Relaxed structures from a DFT study of cyclo[CH(Si)CHCHCHCH] adsorbed on Mo/Si-terminated tetragonal MoSi2(110)

They can include metastable forms and reference structures, such as a clean host or a free molecule. Learned potentials proposed many of the starting structures, and made any amorphous part.

A slab (C5H5Mo28Si57), relaxed in rev-vdW-DF2 with the first 42 atoms held:
95
Lattice="12.0174 0 0 -6.0044 10.4182 0 0 0 25" pbc="T T F"
Si 10.746 0.245 6
Mo 8.155 0.744 6
Si 5.564 1.243 6
Si 3.021 1.733 6
Mo 0.43 2.232 6
Si 9.857 2.732 6
Si 7.314 3.222 6
Mo 4.723 3.721 6
Si 2.132 4.22 6
Si -0.411 4.71 6
Mo -3.002 5.209 6
Si 6.424 5.708 6
Si 3.881 6.198 6
Mo 1.29 6.697 6
Si -1.301 7.197 6
Si -3.844 7.686 6
Mo 5.583 8.186 6
Si 2.992 8.685 6
Si 0.449 9.175 6
Mo -2.142 9.674 6
Si -4.733 10.173 6
Mo 0 0 8.274
Si 9.426 0.499 8.274
Si 6.884 0.989 8.274
Mo 4.293 1.488 8.274
Si 1.702 1.988 8.274
Si -0.841 2.477 8.274
Mo 8.585 2.977 8.274
Si 5.994 3.476 8.274
Si 3.451 3.966 8.274
Mo 0.86 4.465 8.274
Si -1.731 4.964 8.274
Si 7.744 5.454 8.274
Mo 5.153 5.953 8.274
Si 2.562 6.452 8.274
Si 0.019 6.942 8.274
Mo -2.572 7.441 8.274
Si 6.854 7.941 8.274
Si 4.312 8.431 8.274
Mo 1.721 8.93 8.274
Si -0.871 9.429 8.274
Si -3.413 9.919 8.274
Si 10.743 0.24 10.549
Mo 8.147 0.734 10.53
Si 3.014 1.746 10.549
Mo 0.427 2.214 10.492
Mo 4.729 3.739 10.494
Si 2.141 4.205 10.544
Mo -2.997 5.209 10.514
Mo 1.295 6.709 10.55
Mo 5.578 8.187 10.51
Si 5.567 1.267 10.557
Si 9.861 2.725 10.554
Si 7.316 3.233 10.554
Si -0.41 4.689 10.554
Si 6.432 5.711 10.558
Si 3.881 6.207 10.566
Si -1.301 7.196 10.624
Si -3.848 7.688 10.572
Si 2.982 8.687 10.604
Si 0.446 9.167 10.609
Mo -2.139 9.672 10.559
Si -4.726 10.168 10.579
Mo 4.267 1.576 12.694
Mo 8.591 2.977 12.695
Mo 0.894 4.39 12.689
Mo 5.172 5.969 12.708
Mo 5.995 10.407 12.709
Si 9.417 0.511 12.779
Si 6.907 1.085 12.845
Si 1.673 1.933 12.802
Si -0.81 2.465 12.8
Si 5.975 3.505 12.806
Si 3.477 4.019 12.793
Si -1.749 4.92 12.828
Si 7.775 5.456 12.813
Si 2.579 6.416 12.835
Si 0.082 6.691 12.838
Mo -2.571 7.393 12.793
Si 6.85 7.945 12.809
Si 4.351 8.432 12.824
Si -0.848 9.72 12.828
Mo 1.707 8.954 12.873
Si -3.403 9.956 12.884
Si -0.701 8.115 14.424
H 3.259 10.079 15.296
H 2.347 7.599 15.448
C 1.733 8.496 15.444
C 2.211 9.809 15.408
C 7.192 0.273 15.944
H 7.282 1.357 16.008
C 0.344 8.524 16.013
C 0.11 9.953 16.333
H -0.824 10.339 16.738
H 0.123 7.782 16.792

A slab (C5H5Mo28Si57), relaxed in rev-vdW-DF2 with the first 42 atoms held:
95
Lattice="12.0174 0 0 -6.0044 10.4182 0 0 0 25" pbc="T T F"
Si 10.746 0.245 6
Mo 8.155 0.744 6
Si 5.564 1.243 6
Si 3.021 1.733 6
Mo 0.43 2.232 6
Si 9.857 2.732 6
Si 7.314 3.222 6
Mo 4.723 3.721 6
Si 2.132 4.22 6
Si -0.411 4.71 6
Mo -3.002 5.209 6
Si 6.424 5.708 6
Si 3.881 6.198 6
Mo 1.29 6.697 6
Si -1.301 7.197 6
Si -3.844 7.686 6
Mo 5.583 8.186 6
Si 2.992 8.685 6
Si 0.449 9.175 6
Mo -2.142 9.674 6
Si -4.733 10.173 6
Mo 0 0 8.274
Si 9.426 0.499 8.274
Si 6.884 0.989 8.274
Mo 4.293 1.488 8.274
Si 1.702 1.988 8.274
Si -0.841 2.477 8.274
Mo 8.585 2.977 8.274
Si 5.994 3.476 8.274
Si 3.451 3.966 8.274
Mo 0.86 4.465 8.274
Si -1.731 4.964 8.274
Si 7.744 5.454 8.274
Mo 5.153 5.953 8.274
Si 2.562 6.452 8.274
Si 0.019 6.942 8.274
Mo -2.572 7.441 8.274
Si 6.854 7.941 8.274
Si 4.312 8.431 8.274
Mo 1.721 8.93 8.274
Si -0.871 9.429 8.274
Si -3.413 9.919 8.274
Mo 8.151 0.748 10.505
Mo 0.432 2.241 10.497
Mo 4.728 3.732 10.518
Mo -3 5.204 10.514
Mo 1.29 6.691 10.514
Si -3.821 7.685 10.532
Si 2.971 8.693 10.538
Mo -2.144 9.675 10.506
Si 10.746 0.254 10.599
Si 5.564 1.245 10.564
Si 3.017 1.733 10.558
Si 9.861 2.727 10.56
Si 7.311 3.223 10.565
Si 2.134 4.219 10.553
Si -0.414 4.705 10.565
Si 6.421 5.701 10.607
Si 3.876 6.195 10.602
Si -1.283 7.19 10.556
Mo 5.575 8.169 10.606
Si 0.43 9.18 10.552
Si -4.734 10.183 10.599
Mo 4.293 1.512 12.707
Mo 8.588 2.968 12.709
Mo 0.864 4.441 12.704
Mo -2.534 7.428 12.691
Mo 1.673 8.943 12.688
Mo 0.003 0.037 12.793
Si 9.368 0.502 12.841
Si 6.904 0.993 12.815
Si 1.676 1.971 12.799
Si -0.82 2.467 12.798
Si 5.972 3.457 12.812
Si 3.459 3.953 12.765
Si -1.741 4.954 12.824
Si 7.811 5.42 12.845
Si 0.052 6.928 12.837
Si 7.029 7.858 12.778
Si 4.118 8.415 12.813
Si -0.911 9.434 12.826
Si -3.354 9.919 12.848
Mo 5.154 5.97 12.885
Si 2.483 6.45 12.858
Si 5.653 8.456 14.497
H 4.306 4.295 15.269
C 4.428 5.366 15.408
H 6.642 5.533 15.47
C 5.665 6.013 15.489
H 2.345 6.011 15.993
C 3.407 6.247 15.952
C 5.442 7.368 16.093
C 3.989 7.399 16.391
H 3.476 8.261 16.816
H 6.143 7.684 16.876

A slab (C5H5Mo28Si57), relaxed in rev-vdW-DF2 with the first 42 atoms held:
95
Lattice="12.0174 0 0 -6.0044 10.4182 0 0 0 25" pbc="T T F"
Si 10.746 0.245 6
Mo 8.155 0.744 6
Si 5.564 1.243 6
Si 3.021 1.733 6
Mo 0.43 2.232 6
Si 9.857 2.732 6
Si 7.314 3.222 6
Mo 4.723 3.721 6
Si 2.132 4.22 6
Si -0.411 4.71 6
Mo -3.002 5.209 6
Si 6.424 5.708 6
Si 3.881 6.198 6
Mo 1.29 6.697 6
Si -1.301 7.197 6
Si -3.844 7.686 6
Mo 5.583 8.186 6
Si 2.992 8.685 6
Si 0.449 9.175 6
Mo -2.142 9.674 6
Si -4.733 10.173 6
Mo 0 0 8.274
Si 9.426 0.499 8.274
Si 6.884 0.989 8.274
Mo 4.293 1.488 8.274
Si 1.702 1.988 8.274
Si -0.841 2.477 8.274
Mo 8.585 2.977 8.274
Si 5.994 3.476 8.274
Si 3.451 3.966 8.274
Mo 0.86 4.465 8.274
Si -1.731 4.964 8.274
Si 7.744 5.454 8.274
Mo 5.153 5.953 8.274
Si 2.562 6.452 8.274
Si 0.019 6.942 8.274
Mo -2.572 7.441 8.274
Si 6.854 7.941 8.274
Si 4.312 8.431 8.274
Mo 1.721 8.93 8.274
Si -0.871 9.429 8.274
Si -3.413 9.919 8.274
Mo 8.158 0.742 10.504
Mo 4.718 3.721 10.514
Si -0.42 4.725 10.547
Mo 9.009 5.191 10.496
Mo 1.292 6.716 10.492
Mo 5.587 8.197 10.533
Si 10.755 0.24 10.592
Si 5.569 1.245 10.566
Si 3.019 1.736 10.634
Mo 0.427 2.219 10.557
Si 9.858 2.723 10.564
Si 7.307 3.218 10.557
Si 2.132 4.239 10.556
Si 6.423 5.696 10.556
Si 3.877 6.205 10.555
Si -1.296 7.185 10.55
Si -3.847 7.664 10.557
Si 2.997 8.688 10.556
Si 0.442 9.18 10.575
Mo -2.145 9.677 10.558
Si -4.731 10.182 10.605
Mo 8.568 2.952 12.704
Mo 0.833 4.548 12.689
Mo 5.148 5.949 12.697
Mo -2.552 7.357 12.698
Mo 1.734 8.943 12.706
Si 9.398 0.494 12.797
Si 6.882 0.987 12.804
Mo 4.299 1.542 12.792
Si -0.86 2.516 12.846
Si 5.973 3.478 12.811
Si 3.466 4.003 12.831
Si -1.752 4.915 12.797
Si 7.76 5.42 12.807
Si 2.539 6.469 12.795
Si 0.04 6.994 12.795
Si 6.818 7.861 12.827
Si 4.322 8.418 12.817
Si -3.422 9.639 12.82
Si 1.614 2.234 12.876
Si -0.868 9.392 12.875
Mo -5.992 10.395 12.879
Si 2.467 0.826 14.439
H 4.193 10.197 15.243
C 11.175 0.244 15.362
H 6.482 8.877 15.422
C -5.637 9.959 15.42
C -0.636 1.562 15.943
C 1.402 0.446 16.023
H 10.612 2.331 16.013
C 0.653 1.679 16.367
H 2.049 0.005 16.795
H 1.112 2.567 16.8

A slab (C5H5Mo28Si57), relaxed in rev-vdW-DF2 with the first 42 atoms held:
95
Lattice="12.0174 0 0 -6.0044 10.4182 0 0 0 25" pbc="T T F"
Si 10.746 0.245 6
Mo 8.155 0.744 6
Si 5.564 1.243 6
Si 3.021 1.733 6
Mo 0.43 2.232 6
Si 9.857 2.732 6
Si 7.314 3.222 6
Mo 4.723 3.721 6
Si 2.132 4.22 6
Si -0.411 4.71 6
Mo -3.002 5.209 6
Si 6.424 5.708 6
Si 3.881 6.198 6
Mo 1.29 6.697 6
Si -1.301 7.197 6
Si -3.844 7.686 6
Mo 5.583 8.186 6
Si 2.992 8.685 6
Si 0.449 9.175 6
Mo -2.142 9.674 6
Si -4.733 10.173 6
Mo 0 0 8.274
Si 9.426 0.499 8.274
Si 6.884 0.989 8.274
Mo 4.293 1.488 8.274
Si 1.702 1.988 8.274
Si -0.841 2.477 8.274
Mo 8.585 2.977 8.274
Si 5.994 3.476 8.274
Si 3.451 3.966 8.274
Mo 0.86 4.465 8.274
Si -1.731 4.964 8.274
Si 7.744 5.454 8.274
Mo 5.153 5.953 8.274
Si 2.562 6.452 8.274
Si 0.019 6.942 8.274
Mo -2.572 7.441 8.274
Si 6.854 7.941 8.274
Si 4.312 8.431 8.274
Mo 1.721 8.93 8.274
Si -0.871 9.429 8.274
Si -3.413 9.919 8.274
Mo 8.158 0.747 10.508
Mo 0.433 2.216 10.52
Mo 4.721 3.723 10.517
Mo -2.983 5.225 10.538
Mo 1.289 6.694 10.515
Si -3.799 7.668 10.507
Mo 5.587 8.181 10.526
Si 2.978 8.69 10.535
Mo -2.138 9.671 10.517
Si 10.75 0.238 10.598
Si 5.57 1.256 10.561
Si 3.018 1.736 10.563
Si 9.858 2.723 10.571
Si 7.314 3.239 10.587
Si 2.128 4.215 10.569
Si -0.411 4.703 10.562
Si 6.423 5.696 10.602
Si 3.871 6.195 10.573
Si -1.281 7.204 10.584
Si 0.439 9.183 10.559
Si -4.734 10.167 10.571
Si 6.998 7.834 12.607
Mo 4.285 1.497 12.707
Mo 8.578 2.972 12.717
Mo 0.842 4.436 12.716
Mo 1.7 8.953 12.692
Si 9.373 0.501 12.836
Si 6.898 0.98 12.814
Si 1.672 1.99 12.823
Si -0.818 2.408 12.826
Si 5.946 3.491 12.844
Si 3.461 3.979 12.814
Si -1.767 4.926 12.807
Mo 5.108 6.014 12.757
Si 0.088 6.934 12.83
Si 4.197 8.445 12.792
Si -0.888 9.478 12.821
Si -3.392 9.96 12.797
Mo 6.019 10.304 12.784
Si 2.509 6.475 12.854
Mo -2.515 7.479 12.871
Si 7.585 5.341 13.302
Si 5.782 7.967 14.561
C -2.482 6.127 14.923
C 8.029 5.958 15.103
C -2.106 7.5 15.109
C -3.306 8.265 15.086
H -1.789 5.328 15.211
H -3.311 9.328 15.338
C 7.533 7.394 15.415
H -1.119 7.852 15.411
H 7.735 5.237 15.883
H 7.301 7.486 16.494

A slab (C5H5Mo28Si57), relaxed in rev-vdW-DF2 with the first 42 atoms held:
95
Lattice="12.0174 0 0 -6.0044 10.4182 0 0 0 25" pbc="T T F"
Si 10.746 0.245 6
Mo 8.155 0.744 6
Si 5.564 1.243 6
Si 3.021 1.733 6
Mo 0.43 2.232 6
Si 9.857 2.732 6
Si 7.314 3.222 6
Mo 4.723 3.721 6
Si 2.132 4.22 6
Si -0.411 4.71 6
Mo -3.002 5.209 6
Si 6.424 5.708 6
Si 3.881 6.198 6
Mo 1.29 6.697 6
Si -1.301 7.197 6
Si -3.844 7.686 6
Mo 5.583 8.186 6
Si 2.992 8.685 6
Si 0.449 9.175 6
Mo -2.142 9.674 6
Si -4.733 10.173 6
Mo 0 0 8.274
Si 9.426 0.499 8.274
Si 6.884 0.989 8.274
Mo 4.293 1.488 8.274
Si 1.702 1.988 8.274
Si -0.841 2.477 8.274
Mo 8.585 2.977 8.274
Si 5.994 3.476 8.274
Si 3.451 3.966 8.274
Mo 0.86 4.465 8.274
Si -1.731 4.964 8.274
Si 7.744 5.454 8.274
Mo 5.153 5.953 8.274
Si 2.562 6.452 8.274
Si 0.019 6.942 8.274
Mo -2.572 7.441 8.274
Si 6.854 7.941 8.274
Si 4.312 8.431 8.274
Mo 1.721 8.93 8.274
Si -0.871 9.429 8.274
Si -3.413 9.919 8.274
Mo 8.149 0.734 10.521
Mo 0.422 2.242 10.514
Mo 4.72 3.719 10.507
Mo -2.997 5.234 10.547
Si 3.898 6.192 10.539
Mo 1.291 6.699 10.517
Si -1.33 7.204 10.48
Mo 5.596 8.186 10.532
Mo -2.152 9.651 10.549
Si 10.739 0.249 10.564
Si 5.567 1.245 10.577
Si 3.016 1.742 10.563
Si 9.855 2.725 10.572
Si 7.31 3.211 10.563
Si 2.132 4.219 10.584
Si -0.408 4.7 10.563
Si 6.429 5.702 10.552
Si -3.839 7.687 10.629
Si 2.997 8.685 10.59
Si 0.458 9.183 10.564
Si -4.742 10.184 10.56
Si -0.072 6.966 12.572
Mo -0.007 0.028 12.707
Mo 4.273 1.474 12.71
Mo 8.582 2.981 12.706
Mo 5.182 5.935 12.697
Si 9.384 0.482 12.831
Si 1.665 2.043 12.825
Si 5.955 3.461 12.826
Si 3.499 3.975 12.841
Mo 0.867 4.547 12.76
Si -1.729 4.872 12.832
Si 7.712 5.373 12.81
Si 2.676 6.435 12.807
Si 6.778 7.963 12.847
Mo 1.702 8.855 12.761
Si -0.833 9.517 12.826
Si -3.451 10.009 12.802
Si 6.927 0.974 12.873
Si -0.811 2.479 12.854
Si 4.339 8.418 12.877
Mo -2.541 7.438 13.046
Si 1.015 6.736 14.569
C -1.929 6.167 15.035
C -1.491 8.405 15.021
H -1.86 5.094 15.237
C -3.19 6.851 15.175
C -2.916 8.249 15.168
H -1.023 9.375 15.22
H 7.863 6.396 15.396
C -0.801 7.11 15.397
H -3.638 9.035 15.384
H -0.569 7.071 16.484
